Relaxed surfaces of Co3Fe10Si11 (P3)

Miller indices refer to the conventional cell with roughly a = 6.3 Å, c = 7.7 Å. A slab's termination, or an adsorbate's site, needn't be the most stable one. Unless it was free, the lattice is the bulk crystal's, which may come from another functional.

A (10-11) slab (9 Co, 30 Fe and 33 Si atoms, net moment 53.4 μB), relaxed in r2SCAN with the first 24 atoms held:
72
Lattice="6.257 0 0 3.1285 9.4675 0 0 0 26.3225" pbc="T T F"
Fe 1.54 0.835 11.513
Co 4.668 3.968 11.571
Fe 7.881 7.141 11.566
Si 5.699 7.964 11.595
Si 5.657 1.745 11.7
Si 2.498 4.859 11.664
Si 3.129 2.277 12.446
Fe 6.257 5.549 12.527
Fe 3.974 6.487 12.503
Si 3.129 8.705 12.527
Fe 3.976 0.099 12.567
Co 7.157 3.284 12.55
Fe 6.257 1.069 13.806
Si 5.279 3.352 13.822
Fe 3.129 4.16 13.761
Si 2.138 6.398 13.839
Si 2.13 0.228 13.873
Fe 6.257 7.472 13.869
Si 4.677 5.845 14.632
Co 3.818 1.758 14.737
Si 1.609 2.727 14.718
Si 7.855 9.101 14.726
Fe 6.917 4.877 14.809
Fe 3.87 8.04 14.754
Fe 4.684 3.931 7.145
Fe 1.556 0.843 7.191
Si 5.554 1.596 7.154
Si 2.495 4.932 7.199
Si 5.421 7.997 7.166
Co 7.706 7.103 7.293
Si 3.154 2.329 7.942
Fe 3.912 0.061 8.041
Si 6.299 5.425 7.953
Fe 3.138 8.641 7.987
Fe 7.091 3.226 8.089
Co 4.097 6.337 8.123
Fe 3.151 4.129 9.347
Fe 6.283 7.288 9.326
Si 2.15 0.052 9.446
Fe 6.247 1.08 9.394
Si 2.21 6.404 9.384
Si 5.302 3.294 9.491
Si 7.824 8.973 10.2
Fe 3.867 1.676 10.319
Si 1.609 2.711 10.259
Co 6.97 4.849 10.283
Si 4.754 5.814 10.269
Fe 3.786 7.986 10.345
Co 1.538 0.881 16.028
Fe 4.737 4.042 16.011
Fe 7.817 7.158 15.958
Si 5.609 1.764 16.128
Si 2.556 4.806 16.085
Si 5.633 8.105 16.155
Co 4.047 0.113 16.913
Si 6.194 5.596 16.94
Si 3.121 8.707 16.887
Fe 3.149 2.428 17.025
Fe 7.12 3.379 16.983
Fe 3.922 6.471 16.96
Fe 6.312 7.427 18.225
Si 2.221 0.221 18.336
Fe 6.244 1.099 18.261
Si 5.268 3.302 18.335
Fe 3.122 4.364 18.453
Si 2.204 6.615 18.511
Co 3.821 8.157 19
Si 1.648 2.588 19.082
Fe 6.937 4.897 19.12
Si 7.89 8.923 19.121
Fe 3.882 1.666 19.187
Si 4.735 6.094 19.189

A (0001) slab (6 Co, 20 Fe and 22 Si atoms, net moment 34.8 μB), relaxed in r2SCAN with the first 18 atoms held:
48
Lattice="6.257 0 0 -3.1285 5.4187 0 0 0 29.454" pbc="T T F"
Fe 0 3.612 12.144
Si 0 0 12.387
Fe 3.976 0.461 13.116
Fe 1.54 1.745 13.116
Fe 3.87 3.213 13.116
Si -0.6 2.113 13.97
Si 1.598 3.842 13.97
Si -0.998 4.882 13.97
Fe 0 0 14.621
Si 3.129 1.806 14.833
Co 0.9 2.297 15.719
Co -1.589 3.491 15.719
Co 0.689 5.049 15.719
Si 1.609 0.201 16.502
Si 5.279 1.293 16.502
Si 2.498 3.925 16.502
Fe 3.129 1.806 17.13
Fe 0 3.612 17.562
Si 3.129 1.806 7.182
Co 0.943 2.338 8.082
Co -1.575 3.433 8.082
Co 0.632 5.066 8.082
Si 1.581 0.213 8.608
Si 5.283 1.263 8.608
Si 2.522 3.944 8.608
Fe 3.129 1.806 9.468
Fe 0 3.612 9.814
Fe 0.662 1.334 10.532
Fe -2.304 4.178 10.532
Fe 1.642 5.325 10.532
Si 2.568 0.322 11.243
Si 4.695 2.063 11.243
Si 2.123 3.034 11.243
Fe 0.677 1.368 18.313
Fe -2.283 4.148 18.313
Fe 1.605 5.321 18.313
Si 2.568 0.305 19.009
Si 4.709 2.072 19.009
Si 2.108 3.042 19.009
Fe 0 3.612 19.94
Si 0 0 20.05
Fe 3.977 0.543 20.931
Fe 1.611 1.703 20.931
Fe 3.798 3.172 20.931
Si -0.57 2.206 21.845
Si 1.503 3.822 21.845
Si -0.933 4.81 21.845
Fe 0 0 22.21

A (01-12) slab (12 Co, 40 Fe and 44 Si atoms, net moment 75 μB), relaxed in r2SCAN with the first 40 atoms held:
96
Lattice="6.257 0 0 0 13.3312 0 0 0 26.4927" pbc="T T F"
Fe 0.742 1.561 10.917
Si 2.528 2.951 10.864
Co 0.689 5.988 10.888
Si 2.498 7.359 10.906
Fe 0.66 10.504 10.926
Si 2.571 11.733 10.955
Fe 3.129 0.669 11.475
Fe 3.129 5.048 11.565
Fe 3.129 9.446 11.629
Fe 4.668 2.754 11.772
Co 4.668 7.255 11.795
Fe 4.752 11.694 11.778
Si 5.259 5.106 12.407
Si 5.279 9.498 12.438
Fe 0.845 12.622 12.443
Si 5.267 0.626 12.549
Fe 0.847 3.798 12.52
Co 0.9 8.226 12.491
Si 1.598 5.951 13.013
Si 1.548 1.412 13.112
Si 1.609 10.386 13.074
Si 3.129 3.748 13.381
Fe 3.129 12.635 13.382
Si 3.129 8.109 13.496
Si 5.657 7.357 14.019
Co 3.818 10.393 14.043
Fe 3.788 1.578 14.081
Si 5.699 2.806 14.111
Fe 3.87 5.966 14.073
Si 5.626 11.764 14.061
Fe 0 5.074 14.631
Fe 0 9.454 14.721
Fe 0 0.52 14.785
Fe 1.624 2.767 14.934
Fe 1.54 7.159 14.927
Co 1.539 11.66 14.951
Si 2.15 0.572 15.594
Fe 3.974 3.696 15.599
Si 2.13 9.511 15.563
Fe 3.976 8.203 15.676
Si 3.671 8.301 6.987
Si 3.285 12.82 7.119
Fe 3.274 3.713 7.163
Si 5.678 2.875 7.698
Si 5.598 11.896 7.672
Fe 3.818 6.084 7.834
Si 5.778 7.299 7.787
Fe 3.721 10.545 7.844
Co 3.845 1.563 7.858
Fe 6.161 9.623 8.185
Fe 0.009 0.632 8.4
Fe 6.194 5.043 8.395
Fe 1.718 7.258 8.521
Co 1.542 2.886 8.637
Fe 1.608 11.693 8.559
Si 2.15 0.746 9.166
Si 2.125 5.061 9.209
Fe 3.965 8.22 9.334
Si 2.059 9.517 9.316
Co 4.049 3.824 9.363
Fe 3.976 12.683 9.424
Si 4.762 1.55 9.89
Si 4.735 5.99 9.968
Si 4.7 10.322 9.994
Fe 0.033 8.24 10.151
Si 0.023 12.67 10.225
Si 0.018 3.712 10.313
Si 2.128 5.016 15.635
Co 4.007 12.626 15.691
Si 4.745 1.449 16.221
Si 4.717 10.327 16.218
Si 4.669 5.861 16.27
Si 6.243 8.171 16.538
Fe 0.005 3.706 16.551
Si 0.026 12.523 16.61
Co 0.684 1.441 17.141
Fe 0.671 6.012 17.16
Si 2.648 7.203 17.214
Fe 0.709 10.364 17.159
Si 2.484 2.798 17.315
Si 2.59 11.624 17.273
Fe 3.079 0.46 17.977
Fe 2.977 4.983 17.979
Fe 3.156 9.36 17.973
Co 4.622 2.658 18.068
Fe 4.75 11.667 18.11
Fe 4.911 7.219 18.211
Si 5.212 4.83 18.63
Fe 1.049 8.141 18.748
Fe 0.956 12.597 18.733
Si 5.303 0.582 18.789
Co 0.892 3.655 18.779
Si 5.398 9.532 18.81
Si 1.379 1.494 19.385
Si 1.515 10.414 19.388
Si 1.024 5.836 19.501

A (11-22) slab (15 Co, 50 Fe and 55 Si atoms, net moment 94.6 μB), relaxed in r2SCAN with the first 48 atoms held:
120
Lattice="9.971 0 0 0 10.8375 0 0 0 26.298" pbc="T T F"
Co 2.681 1.928 11.05
Si 3.675 4.126 11.033
Fe 5.114 1.806 11.13
Fe 6.116 4.062 11.17
Fe 6.232 6.668 11.314
Si 3.893 6.912 11.304
Si 7.212 8.782 11.427
Fe 4.777 9.031 11.401
Si 9.092 0 11.942
Fe 6.721 0.107 11.92
Si 7.582 2.396 11.887
Fe 0.154 2.206 12.062
Fe 0.221 4.958 12.144
Fe 8.903 7.225 12.094
Si 7.853 5.078 12.223
Si 1.356 6.995 12.193
Si 1.69 0.537 12.607
Fe 0.655 9.092 12.683
Co 4.111 0.369 12.824
Si 2.989 9.031 12.842
Si 1.94 3.305 12.917
Co 4.243 3.122 12.987
Si 5.298 5.218 13.048
Fe 2.823 5.419 12.976
Co 4.644 7.346 13.485
Si 5.638 9.544 13.469
Fe 7.077 7.225 13.566
Fe 8.079 9.481 13.605
Fe 8.195 1.249 13.75
Si 5.856 1.494 13.74
Fe 6.74 3.612 13.837
Si 9.175 3.363 13.863
Si 9.545 7.815 14.322
Si 1.084 5.419 14.378
Fe 8.684 5.526 14.356
Fe 0.895 1.806 14.53
Fe 2.118 7.625 14.497
Si 3.32 1.576 14.629
Fe 2.184 10.377 14.579
Si 9.817 10.497 14.659
Si 3.653 5.956 15.043
Fe 2.618 3.673 15.119
Si 4.952 3.612 15.278
Co 6.074 5.788 15.259
Fe 4.787 0 15.412
Co 6.206 8.54 15.423
Si 3.903 8.724 15.353
Si 7.261 10.637 15.484
Fe 5.148 7.159 7.205
Si 5.444 10.762 7.182
Fe 6.18 2.145 7.306
Fe 6.337 4.927 7.342
Si 3.882 5.122 7.328
Si 7.572 7.036 7.275
Si 7.868 0.504 7.575
Si 8.116 3.214 7.801
Si 9.22 9.017 7.841
Co 0.15 0.295 8.016
Fe 6.824 9.067 8.035
Si 1.423 5.304 8.084
Fe 8.907 5.373 8.134
Co 0.369 3.179 8.257
Fe 3.092 7.218 8.536
Si 1.735 9.519 8.498
Co 0.657 7.366 8.678
Fe 4.129 9.482 8.653
Fe 4.259 1.224 8.812
Si 1.911 1.475 8.84
Fe 2.824 3.634 8.919
Si 5.155 3.365 8.954
Si 7.125 5.43 9.547
Fe 4.765 5.541 9.47
Si 5.527 7.801 9.471
Fe 6.962 1.818 9.609
Fe 8.162 7.645 9.64
Si 9.384 1.596 9.73
Fe 8.195 10.353 9.689
Si 5.836 10.519 9.833
Fe 8.653 3.696 10.231
Si 9.737 5.961 10.205
Si 1.087 3.605 10.42
Co 2.175 5.795 10.381
Co 2.297 8.524 10.526
Si 0.015 8.735 10.469
Fe 0.857 0.005 10.561
Si 3.308 10.629 10.561
Co 6.595 1.919 15.909
Si 7.626 4.098 15.863
Fe 9.034 1.815 16.009
Fe 0.068 4.083 16.067
Si 7.805 6.935 16.131
Fe 0.189 6.675 16.21
Si 1.162 8.787 16.248
Fe 8.734 9.047 16.218
Si 1.559 2.401 16.69
Fe 0.665 0.109 16.857
Si 3.122 0.061 16.906
Fe 4.129 2.199 16.969
Fe 2.836 7.248 17.012
Fe 4.228 4.937 17.078
Si 1.819 5.114 17.059
Si 5.285 7.004 17.181
Si 5.656 0.521 17.535
Fe 4.583 9.129 17.564
Co 7.977 0.333 17.672
Si 6.923 9.062 17.731
Co 8.166 3.255 17.833
Si 5.88 3.252 17.856
Fe 6.809 5.406 17.908
Si 9.289 5.288 18.132
Co 8.476 7.392 18.214
Si 9.487 9.476 18.398
Fe 1.987 9.573 18.425
Si 9.634 1.575 18.532
Fe 0.981 7.266 18.541
Fe 2.051 1.353 18.569
Si 3.185 3.417 18.634
Fe 0.808 3.605 18.724
Fe 2.98 5.721 19.003
Si 3.424 7.976 19.249

A (11-20) slab (12 Co, 40 Fe and 44 Si atoms, net moment 75.3 μB), relaxed in r2SCAN with the first 37 atoms held:
96
Lattice="7.7634 0 0 0 10.8375 0 0 0 26.3067" pbc="T T F"
Fe 1.105 0 10.829
Si 6.635 0 10.829
Si 1.318 3.612 10.829
Fe 3.614 3.612 10.829
Fe 4.046 7.225 10.829
Fe 6.391 7.225 10.829
Co 2.203 5.788 11.519
Fe 4.802 9.481 11.489
Fe 7.364 2.206 11.571
Fe 4.802 1.249 11.674
Fe 7.364 4.958 11.677
Co 2.203 8.54 11.729
Co 2.203 1.928 12.369
Si 5.493 3.363 12.378
Si 0.454 6.995 12.428
Fe 7.364 9.092 12.369
Si 2.987 10.637 12.438
Fe 4.802 5.526 12.453
Si 0.454 0.537 12.96
Si 2.987 4.126 12.98
Si 5.493 7.815 12.967
Si 2.987 6.912 13.327
Si 0.454 3.305 13.358
Si 5.493 10.497 13.4
Fe 4.046 1.806 13.958
Fe 6.391 1.806 13.958
Fe 1.105 5.419 13.958
Si 6.635 5.419 13.958
Si 1.318 9.031 13.958
Fe 3.614 9.031 13.958
Co 2.203 0.369 14.647
Fe 4.802 4.062 14.617
Fe 7.364 7.625 14.7
Fe 4.802 6.668 14.803
Fe 7.364 10.377 14.805
Co 2.203 3.122 14.858
Co 2.203 7.346 15.497
Si 2.678 6.992 7.035
Si 0.453 3.201 7.11
Si 5.362 10.53 7.063
Fe 6.408 1.735 7.684
Fe 3.942 1.778 7.667
Fe 1.187 5.337 7.746
Si 6.648 5.422 7.676
Si 1.359 9.026 7.67
Fe 3.68 9.012 7.719
Co 2.219 0.243 8.435
Fe 4.82 4.065 8.39
Fe 4.753 6.718 8.43
Fe 7.349 7.612 8.476
Fe 7.333 10.351 8.492
Co 2.207 3.163 8.633
Si 0.507 1.566 9.201
Si 5.518 8.797 9.208
Fe 4.817 0.144 9.312
Fe 7.302 3.662 9.269
Si 3.02 5.254 9.292
Co 2.131 7.354 9.293
Si 5.474 2.384 9.84
Si 0.44 5.915 9.839
Si 3.004 9.511 9.883
Si 2.96 1.494 10.182
Si 5.488 5.097 10.272
Si 0.467 8.729 10.251
Si 0.464 1.567 15.532
Si 5.503 8.765 15.539
Fe 4.802 0.092 15.621
Fe 7.373 3.657 15.555
Si 2.969 5.229 15.593
Si 5.479 2.372 16.073
Si 0.467 5.971 16.099
Si 2.967 9.53 16.119
Si 2.961 1.474 16.449
Si 5.461 5.119 16.523
Si 0.457 8.708 16.47
Fe 1.076 10.81 17.021
Fe 3.698 3.596 17.055
Fe 6.401 7.212 17.143
Si 6.619 0.038 17.21
Si 1.421 3.622 17.217
Fe 4.012 7.25 17.152
Fe 7.363 2.267 17.817
Co 2.194 5.719 17.792
Fe 4.798 9.52 17.793
Fe 7.312 4.912 17.897
Fe 4.787 1.307 17.969
Co 2.181 8.561 17.991
Co 2.19 1.912 18.535
Si 0.568 7.001 18.608
Si 2.923 10.649 18.628
Si 5.543 3.438 18.691
Fe 7.344 9.127 18.673
Fe 4.663 5.559 18.753
Si 0.491 0.522 19.216
Si 2.973 3.947 19.237
Si 5.384 7.779 19.21

A (10-12) slab (12 Co, 40 Fe and 44 Si atoms, net moment 73.9 μB), relaxed in r2SCAN with the first 35 atoms held:
96
Lattice="6.257 0 0 0 13.3312 0 0 0 26.7795" pbc="T T F"
Si 3.129 6.757 11.106
Si 1.548 0.465 11.2
Si 2.498 9.451 11.229
Co 0.9 7.671 11.54
Si 2.13 4.349 11.769
Fe 1.624 11.635 11.898
Fe 0.742 2.495 12.047
Fe 0 5.164 11.985
Si 5.699 12.402 12.199
Fe 0 9.814 12.273
Si 4.727 3.504 12.374
Fe 3.974 10.707 12.563
Si 5.279 7.311 12.762
Fe 4.668 1.302 12.902
Fe 3.129 8.094 12.973
Co 3.818 5.504 13.093
Si 3.129 12.79 13.325
Si 2.528 2.098 13.381
Si 1.609 6.423 13.398
Fe 0.847 0.258 13.65
Si 2.138 10.177 13.793
Co 1.539 4.237 14.001
Fe 0.66 8.42 14.201
Fe 0 11.18 14.179
Si 0 2.352 14.262
Si 5.626 5.046 14.385
Si 4.677 9.391 14.356
Co 4.028 3.266 14.696
Si 5.259 13.275 14.924
Fe 3.129 0.759 15.141
Fe 4.752 7.23 15.053
Fe 3.87 11.421 15.203
Fe 3.129 5.409 15.428
Si 2.571 7.997 15.355
Si 1.598 12.43 15.53
Si 2.385 11.101 7.13
Si 2.222 5.878 7.499
Fe 1.003 9.189 7.481
Fe 6.246 6.582 7.788
Fe 0.567 4.219 7.935
Si 6.108 11.185 7.884
Co 1.384 13.016 7.94
Si 4.546 4.93 8.017
Si 5.415 0.587 8.111
Co 4.047 12.058 8.384
Si 5.225 8.68 8.458
Fe 4.79 2.777 8.819
Fe 3.083 9.548 8.769
Si 2.558 3.415 8.868
Fe 3.85 6.884 8.913
Fe 3.136 0.942 8.998
Si 1.64 7.77 9.147
Fe 0.843 1.802 9.3
Si 2.216 11.673 9.647
Fe 1.566 5.619 9.796
Fe 0.016 12.488 9.847
Co 0.716 9.867 9.909
Si 0.034 3.811 10.217
Si 5.665 6.481 10.206
Si 4.731 10.788 10.185
Fe 3.949 4.638 10.478
Si 5.302 1.274 10.664
Co 4.659 8.629 10.803
Fe 3.117 2.245 10.965
Fe 3.813 12.837 11.028
Fe 0.854 6.308 15.746
Si 2.159 2.9 15.918
Fe 1.541 10.222 16.044
Fe 0.01 3.674 16.138
Co 0.65 1.101 16.261
Si 6.225 8.415 16.464
Si 4.734 2.017 16.553
Si 5.646 10.999 16.552
Fe 3.988 9.177 16.779
Si 5.239 5.728 16.875
Co 4.666 13.156 17.165
Fe 3.822 4.01 17.376
Fe 3.117 6.802 17.426
Si 3.12 11.29 17.378
Si 2.428 0.641 17.511
Si 1.614 4.975 17.532
Co 0.925 12.196 17.798
Fe 1.711 2.808 18.245
Si 2.211 8.853 18.226
Fe 0.642 7.008 18.319
Fe 0.07 9.682 18.323
Fe 6.247 0.965 18.635
Si 5.742 3.438 18.693
Si 4.694 8.103 18.844
Fe 3.905 1.764 18.864
Fe 4.535 5.743 19.089
Si 5.392 11.794 19.096
Co 3.852 10.163 19.207
Fe 3.229 12.701 19.266
Si 1.722 10.843 19.526
Si 3.44 3.793 19.812
